Relaxed structures from a DFT study of hexafluoroacetylacetone (enol) adsorbed on hydroxylated wurtzite ZnO(10-10), with 3.0 terminal OH, 3.0 bridging OH and 3.0 H2O per nm²

They can include metastable forms and reference structures, such as a clean host or a free molecule. Learned potentials proposed many of the starting structures, and made any amorphous part.

A slab (C5F6H34O82Zn64), relaxed in r2SCAN+rVV10 with the first 88 atoms held:
191
Lattice="12.9027 0 0 0 10.3924 0 0 0 35" pbc="T T F"
H 1.854 4.167 5.003
H 8.318 4.17 5.008
H 1.847 9.373 5
H 8.319 9.37 5.009
H 6.069 4.037 5.57
H 12.515 4.037 5.569
H 6.075 9.238 5.571
H 12.517 9.236 5.568
O 1.286 4.003 5.761
O 5.088 4.026 5.765
O 7.744 4.007 5.762
O 11.533 4.026 5.764
O 1.282 9.206 5.76
O 5.092 9.226 5.764
O 7.747 9.205 5.763
O 11.533 9.224 5.76
H 4.942 3.122 6.176
H 11.389 3.121 6.174
H 4.946 8.321 6.171
H 11.388 8.32 6.169
H 1.544 2.453 6.562
H 7.999 2.456 6.565
H 1.546 7.647 6.561
H 8.002 7.651 6.565
O 4.84 1.925 7.349
O 11.291 1.925 7.347
Zn 1.596 5.087 7.326
Zn 8.048 5.091 7.327
O 4.841 7.121 7.347
O 11.292 7.121 7.347
Zn 1.595 10.286 7.326
Zn 8.048 10.287 7.33
Zn 4.858 0.016 7.388
Zn 11.307 0.016 7.384
O 1.598 1.899 7.387
O 8.049 1.902 7.389
Zn 4.857 5.213 7.388
Zn 11.308 5.212 7.388
O 1.599 7.095 7.386
O 8.051 7.097 7.39
Zn 3.285 2.573 8.286
Zn 6.37 2.577 8.334
Zn 9.738 2.574 8.288
Zn 12.822 2.575 8.333
O 3.223 4.545 8.29
O 9.675 4.546 8.292
Zn 3.287 7.769 8.285
Zn 6.372 7.772 8.333
Zn 9.739 7.77 8.288
Zn 12.823 7.772 8.332
O 3.223 9.742 8.289
O 9.676 9.742 8.292
O 0.008 4.541 8.365
O 6.46 4.542 8.366
O 0.007 9.737 8.365
O 6.46 9.737 8.367
O 3.217 1.942 10.145
O 9.669 1.943 10.146
O 3.217 7.139 10.144
O 9.669 7.139 10.147
O 0 1.941 10.18
O 6.451 1.942 10.181
Zn 0.002 5.164 10.217
Zn 3.221 5.161 10.169
Zn 6.453 5.164 10.218
Zn 9.673 5.161 10.171
O 0 7.138 10.18
O 6.451 7.138 10.181
Zn 0.001 10.359 10.217
Zn 3.221 10.357 10.169
Zn 6.452 10.36 10.218
Zn 9.673 10.357 10.171
Zn 1.617 2.58 11.08
Zn 4.825 2.575 11.082
Zn 8.068 2.58 11.08
Zn 11.278 2.576 11.082
O 1.624 4.546 11.136
O 4.824 4.545 11.131
O 8.075 4.546 11.136
O 11.277 4.545 11.132
Zn 1.617 7.777 11.079
Zn 4.826 7.771 11.081
Zn 8.068 7.777 11.08
Zn 11.279 7.772 11.082
O 1.623 9.742 11.136
O 4.824 9.74 11.131
O 8.075 9.743 11.136
O 11.276 9.74 11.132
O 1.599 1.964 12.951
O 4.837 1.961 12.953
O 8.053 1.963 12.953
O 11.299 1.962 12.963
Zn 1.612 5.209 12.985
Zn 4.834 5.197 12.978
Zn 8.058 5.205 12.981
Zn 11.298 5.197 12.98
O 1.582 7.175 12.968
O 4.833 7.169 12.962
O 8.07 7.172 12.967
O 11.296 7.165 12.971
Zn 1.621 10.386 12.978
Zn 4.831 10.382 12.979
Zn 8.051 10.386 12.976
Zn 11.298 10.379 12.979
Zn 0.008 2.613 13.901
Zn 3.217 2.597 13.876
Zn 6.444 2.588 13.9
Zn 9.669 2.609 13.859
O 0.007 4.582 13.929
O 3.22 4.568 13.9
O 6.45 4.561 13.899
O 9.674 4.575 13.895
Zn 3.205 7.782 13.903
Zn 6.454 7.782 13.915
Zn 9.686 7.752 13.948
O 0.011 9.736 13.9
O 9.671 9.729 13.864
O 3.221 9.758 13.909
O 6.447 9.761 13.912
Zn 12.887 7.752 13.988
Zn 0.082 0.016 15.705
O 9.643 1.94 15.704
O 3.214 1.961 15.717
Zn 3.297 5.223 15.746
Zn 9.747 5.232 15.74
Zn 9.624 10.386 15.665
O 0.031 1.965 15.778
O 6.438 1.96 15.776
Zn 6.387 5.208 15.753
Zn 12.84 5.23 15.795
O 3.182 7.183 15.756
O 6.46 7.174 15.785
O 9.714 7.199 15.829
Zn 3.321 10.391 15.755
Zn 6.341 10.385 15.765
O 12.852 7.197 15.889
O 11.302 9.807 16.538
Zn 11.27 2.588 16.604
O 8.07 4.513 16.632
O 11.283 4.482 16.649
O 8.02 9.695 16.639
Zn 8.051 2.544 16.708
Zn 4.814 2.646 16.688
O 1.617 4.528 16.671
O 4.841 4.549 16.7
Zn 4.821 7.821 16.703
O 1.658 9.719 16.702
Zn 1.644 2.551 16.761
Zn 8.081 7.681 16.843
O 4.832 9.733 16.752
Zn 1.588 7.702 16.885
Zn 11.269 7.754 17.049
H 11.267 10.203 17.424
H 1.719 5.099 17.497
H 8.05 5.098 17.469
H 1.677 10.247 17.538
H 8.104 10.16 17.498
H 4.75 0.553 17.916
H 11.048 5.421 17.9
H 4.819 5.725 17.886
O 1.945 1.483 18.332
O 4.601 1.462 18.312
O 8.438 1.506 18.31
O 8.135 6.413 18.309
O 2.058 6.474 18.313
O 4.677 6.62 18.319
O 10.888 1.604 18.358
O 10.878 6.257 18.439
H 3.615 1.475 18.494
H 9.806 1.573 18.463
H 3.69 6.599 18.512
O 9.828 8.803 18.511
H 9.904 6.287 18.594
O 12.689 8.483 18.553
H 7.444 6.528 18.968
H 7.928 1.671 19.108
H 1.54 6.588 19.114
H 1.509 1.718 19.154
H 11.26 1.945 19.177
C 10.036 9.015 19.717
C 12.477 8.772 19.756
F 7.666 9.247 19.865
F 1.892 9.266 19.958
C 11.265 9.034 20.392
C 0.839 8.794 20.635
C 8.793 9.328 20.579
F 1.142 7.532 21.023
F 8.863 0.187 21.088
H 11.271 9.254 21.449
F 8.687 8.483 21.616
F 0.704 9.529 21.747

A slab (C5F6H34O82Zn64), relaxed in r2SCAN+rVV10 with the first 88 atoms held:
191
Lattice="12.9027 0 0 0 10.3924 0 0 0 35" pbc="T T F"
H 1.854 4.167 5.003
H 8.318 4.17 5.008
H 1.847 9.373 5
H 8.319 9.37 5.009
H 6.069 4.037 5.57
H 12.515 4.037 5.569
H 6.075 9.238 5.571
H 12.517 9.236 5.568
O 1.286 4.003 5.761
O 5.088 4.026 5.765
O 7.744 4.007 5.762
O 11.533 4.026 5.764
O 1.282 9.206 5.76
O 5.092 9.226 5.764
O 7.747 9.205 5.763
O 11.533 9.224 5.76
H 4.942 3.122 6.176
H 11.389 3.121 6.174
H 4.946 8.321 6.171
H 11.388 8.32 6.169
H 1.544 2.453 6.562
H 7.999 2.456 6.565
H 1.546 7.647 6.561
H 8.002 7.651 6.565
O 4.84 1.925 7.349
O 11.291 1.925 7.347
Zn 1.596 5.087 7.326
Zn 8.048 5.091 7.327
O 4.841 7.121 7.347
O 11.292 7.121 7.347
Zn 1.595 10.286 7.326
Zn 8.048 10.287 7.33
Zn 4.858 0.016 7.388
Zn 11.307 0.016 7.384
O 1.598 1.899 7.387
O 8.049 1.902 7.389
Zn 4.857 5.213 7.388
Zn 11.308 5.212 7.388
O 1.599 7.095 7.386
O 8.051 7.097 7.39
Zn 3.285 2.573 8.286
Zn 6.37 2.577 8.334
Zn 9.738 2.574 8.288
Zn 12.822 2.575 8.333
O 3.223 4.545 8.29
O 9.675 4.546 8.292
Zn 3.287 7.769 8.285
Zn 6.372 7.772 8.333
Zn 9.739 7.77 8.288
Zn 12.823 7.772 8.332
O 3.223 9.742 8.289
O 9.676 9.742 8.292
O 0.008 4.541 8.365
O 6.46 4.542 8.366
O 0.007 9.737 8.365
O 6.46 9.737 8.367
O 3.217 1.942 10.145
O 9.669 1.943 10.146
O 3.217 7.139 10.144
O 9.669 7.139 10.147
O 0 1.941 10.18
O 6.451 1.942 10.181
Zn 0.002 5.164 10.217
Zn 3.221 5.161 10.169
Zn 6.453 5.164 10.218
Zn 9.673 5.161 10.171
O 0 7.138 10.18
O 6.451 7.138 10.181
Zn 0.001 10.359 10.217
Zn 3.221 10.357 10.169
Zn 6.452 10.36 10.218
Zn 9.673 10.357 10.171
Zn 1.617 2.58 11.08
Zn 4.825 2.575 11.082
Zn 8.068 2.58 11.08
Zn 11.278 2.576 11.082
O 1.624 4.546 11.136
O 4.824 4.545 11.131
O 8.075 4.546 11.136
O 11.277 4.545 11.132
Zn 1.617 7.777 11.079
Zn 4.826 7.771 11.081
Zn 8.068 7.777 11.08
Zn 11.279 7.772 11.082
O 1.623 9.742 11.136
O 4.824 9.74 11.131
O 8.075 9.743 11.136
O 11.276 9.74 11.132
O 1.592 1.966 12.951
O 4.84 1.964 12.962
O 8.052 1.968 12.952
O 11.292 1.965 12.958
Zn 1.603 5.187 12.988
Zn 4.837 5.188 12.981
Zn 8.068 5.194 12.983
Zn 11.288 5.181 12.987
O 1.6 7.155 12.952
O 4.844 7.157 12.962
O 8.041 7.161 12.957
O 11.286 7.153 12.952
Zn 1.598 10.389 12.985
Zn 4.841 10.381 12.982
Zn 8.067 10.391 12.985
Zn 11.285 10.385 12.983
Zn 3.207 2.582 13.874
Zn 6.454 2.579 13.913
Zn 9.67 2.587 13.889
Zn 12.897 2.578 13.932
O 0 4.556 13.924
O 3.226 4.557 13.916
O 6.451 4.56 13.925
O 9.668 4.561 13.912
Zn 3.215 7.777 13.881
Zn 6.447 7.783 13.926
Zn 9.666 7.782 13.881
Zn 12.894 7.779 13.906
O 3.217 9.746 13.88
O 6.459 9.756 13.916
O 9.67 9.754 13.905
O 12.898 9.755 13.916
O 3.181 1.958 15.721
O 9.655 1.96 15.731
Zn 3.208 5.211 15.745
Zn 6.484 5.223 15.75
O 3.211 7.15 15.737
O 9.649 7.159 15.724
Zn 3.268 10.374 15.725
O 6.462 1.97 15.793
O 12.899 1.965 15.803
Zn 9.757 5.198 15.765
Zn 12.806 5.188 15.785
O 6.436 7.17 15.822
O 12.883 7.154 15.773
Zn 6.409 10.38 15.774
Zn 9.749 10.39 15.755
Zn 12.826 10.387 15.779
O 4.853 4.468 16.611
O 1.607 9.698 16.648
Zn 4.8 2.473 16.687
Zn 11.267 2.622 16.718
O 1.583 4.498 16.667
O 8.075 4.511 16.703
O 11.276 4.529 16.738
Zn 4.801 7.849 16.714
Zn 11.262 7.825 16.705
O 8.07 9.713 16.704
O 11.281 9.73 16.724
O 4.831 9.761 16.674
Zn 1.614 2.499 16.823
Zn 8.081 2.513 16.796
Zn 1.588 7.714 16.754
Zn 8.08 7.717 16.799
H 1.668 4.946 17.542
H 8.13 5.068 17.531
H 1.659 10.273 17.477
H 8.115 10.274 17.528
H 4.895 4.66 17.579
H 4.719 0.463 17.92
H 11.187 0.529 17.919
H 11.217 5.745 17.942
O 1.892 1.272 18.281
O 4.565 1.368 18.333
O 8.379 1.396 18.327
O 11.037 1.432 18.326
O 8.45 6.605 18.31
O 1.896 6.7 18.344
O 11.068 6.654 18.329
H 3.581 1.373 18.515
H 10.054 1.439 18.519
H 10.081 6.655 18.527
O 4.415 7.128 18.525
H 3.417 6.911 18.591
O 3.251 4.022 18.782
H 4.919 6.328 18.785
O 5.926 4.919 19.028
H 1.339 1.403 19.056
H 7.876 1.613 19.116
H 7.863 6.623 19.071
H 1.306 6.868 19.084
F 0.995 3.688 20.046
C 3.371 3.906 20.006
C 5.735 4.471 20.194
F 7.937 3.661 20.447
C 2.095 3.531 20.797
C 4.55 4.04 20.769
C 7.012 4.445 21.043
F 7.543 5.681 21.131
F 2.134 2.239 21.189
H 4.529 3.789 21.819
F 1.949 4.279 21.9
F 6.839 3.99 22.287

A slab (H32O80Zn64), relaxed in r2SCAN+rVV10 with the first 88 atoms held:
176
Lattice="12.9027 0 0 0 10.3924 0 0 0 31" pbc="T T F"
H 1.854 4.167 5.003
H 8.318 4.17 5.008
H 1.847 9.373 5
H 8.319 9.37 5.009
H 6.069 4.037 5.57
H 12.515 4.037 5.569
H 6.075 9.238 5.571
H 12.517 9.236 5.568
O 1.286 4.003 5.761
O 5.088 4.026 5.765
O 7.744 4.007 5.762
O 11.533 4.026 5.764
O 1.282 9.206 5.76
O 5.092 9.226 5.764
O 7.747 9.205 5.763
O 11.533 9.224 5.76
H 4.942 3.122 6.176
H 11.389 3.121 6.174
H 4.946 8.321 6.171
H 11.388 8.32 6.169
H 1.544 2.453 6.562
H 7.999 2.456 6.565
H 1.546 7.647 6.561
H 8.002 7.651 6.565
O 4.84 1.925 7.349
O 11.291 1.925 7.347
Zn 1.596 5.087 7.326
Zn 8.048 5.091 7.327
O 4.841 7.121 7.347
O 11.292 7.121 7.347
Zn 1.595 10.286 7.326
Zn 8.048 10.287 7.33
Zn 4.858 0.016 7.388
Zn 11.307 0.016 7.384
O 1.598 1.899 7.387
O 8.049 1.902 7.389
Zn 4.857 5.213 7.388
Zn 11.308 5.212 7.388
O 1.599 7.095 7.386
O 8.051 7.097 7.39
Zn 3.285 2.573 8.286
Zn 6.37 2.577 8.334
Zn 9.738 2.574 8.288
Zn 12.822 2.575 8.333
O 3.223 4.545 8.29
O 9.675 4.546 8.292
Zn 3.287 7.769 8.285
Zn 6.372 7.772 8.333
Zn 9.739 7.77 8.288
Zn 12.823 7.772 8.332
O 3.223 9.742 8.289
O 9.676 9.742 8.292
O 0.008 4.541 8.365
O 6.46 4.542 8.366
O 0.007 9.737 8.365
O 6.46 9.737 8.367
O 3.217 1.942 10.145
O 9.669 1.943 10.146
O 3.217 7.139 10.144
O 9.669 7.139 10.147
O 0 1.941 10.18
O 6.451 1.942 10.181
Zn 0.002 5.164 10.217
Zn 3.221 5.161 10.169
Zn 6.453 5.164 10.218
Zn 9.673 5.161 10.171
O 0 7.138 10.18
O 6.451 7.138 10.181
Zn 0.001 10.359 10.217
Zn 3.221 10.357 10.169
Zn 6.452 10.36 10.218
Zn 9.673 10.357 10.171
Zn 1.617 2.58 11.08
Zn 4.825 2.575 11.082
Zn 8.068 2.58 11.08
Zn 11.278 2.576 11.082
O 1.624 4.546 11.136
O 4.824 4.545 11.131
O 8.075 4.546 11.136
O 11.277 4.545 11.132
Zn 1.617 7.777 11.079
Zn 4.826 7.771 11.081
Zn 8.068 7.777 11.08
Zn 11.279 7.772 11.082
O 1.623 9.742 11.136
O 4.824 9.74 11.131
O 8.075 9.743 11.136
O 11.276 9.74 11.132
O 1.599 1.963 12.953
O 4.839 1.959 12.955
O 8.047 1.963 12.953
O 11.296 1.956 12.958
Zn 1.607 5.192 12.988
Zn 4.839 5.185 12.982
Zn 8.062 5.191 12.988
Zn 11.294 5.185 12.984
O 1.597 7.16 12.951
O 4.842 7.157 12.956
O 8.051 7.159 12.952
O 11.295 7.157 12.959
Zn 1.609 10.386 12.989
Zn 4.84 10.379 12.982
Zn 8.058 10.386 12.989
Zn 11.293 10.373 12.992
Zn -0.001 2.572 13.917
Zn 3.216 2.586 13.876
Zn 6.445 2.583 13.907
Zn 9.669 2.571 13.874
O 0.004 4.55 13.922
O 9.674 4.543 13.895
O 3.221 4.558 13.904
O 6.453 4.559 13.925
Zn 3.216 7.78 13.875
Zn 6.45 7.776 13.912
Zn 9.67 7.791 13.876
Zn 12.901 7.79 13.917
O 0.009 9.765 13.932
O 3.223 9.752 13.904
O 6.451 9.753 13.926
O 9.665 9.76 13.905
O 3.208 1.962 15.724
O 9.661 1.953 15.734
Zn 3.301 5.194 15.748
Zn 9.75 5.192 15.733
O 9.654 7.148 15.716
O 3.214 7.158 15.724
Zn 3.298 10.388 15.748
O 6.438 1.961 15.784
O 12.896 1.968 15.808
Zn 6.38 5.193 15.781
Zn 12.846 5.194 15.774
O 0.008 7.158 15.786
O 6.444 7.164 15.791
Zn 6.38 10.379 15.783
Zn 9.764 10.376 15.773
Zn 12.819 10.379 15.814
Zn 8.056 2.512 16.733
Zn 4.811 2.636 16.695
Zn 11.262 2.631 16.655
O 1.623 4.517 16.695
O 4.834 4.544 16.735
O 8.069 4.516 16.682
O 11.289 4.561 16.715
Zn 4.815 7.833 16.699
Zn 11.269 7.829 16.689
O 1.626 9.715 16.696
O 4.831 9.742 16.738
O 8.06 9.706 16.697
O 11.28 9.713 16.696
Zn 1.625 2.511 16.767
Zn 1.622 7.709 16.757
Zn 8.076 7.697 16.755
H 1.672 5.077 17.515
H 8.117 5.076 17.504
H 8.125 10.241 17.525
H 1.678 10.261 17.523
H 4.741 0.544 17.904
H 4.733 5.742 17.91
H 11.177 5.732 17.859
O 1.955 1.442 18.336
O 4.605 1.448 18.321
O 8.371 1.475 18.339
O 1.932 6.627 18.325
O 4.587 6.644 18.323
O 8.371 6.605 18.32
O 11.042 6.625 18.308
H 3.623 1.465 18.52
H 10.064 6.645 18.504
H 3.605 6.657 18.515
H 9.848 1.836 18.614
O 10.82 2.172 18.595
H 1.387 1.592 19.095
H 7.749 1.609 19.06
H 10.813 3.006 19.077
H 1.357 6.798 19.076
H 7.787 6.771 19.065
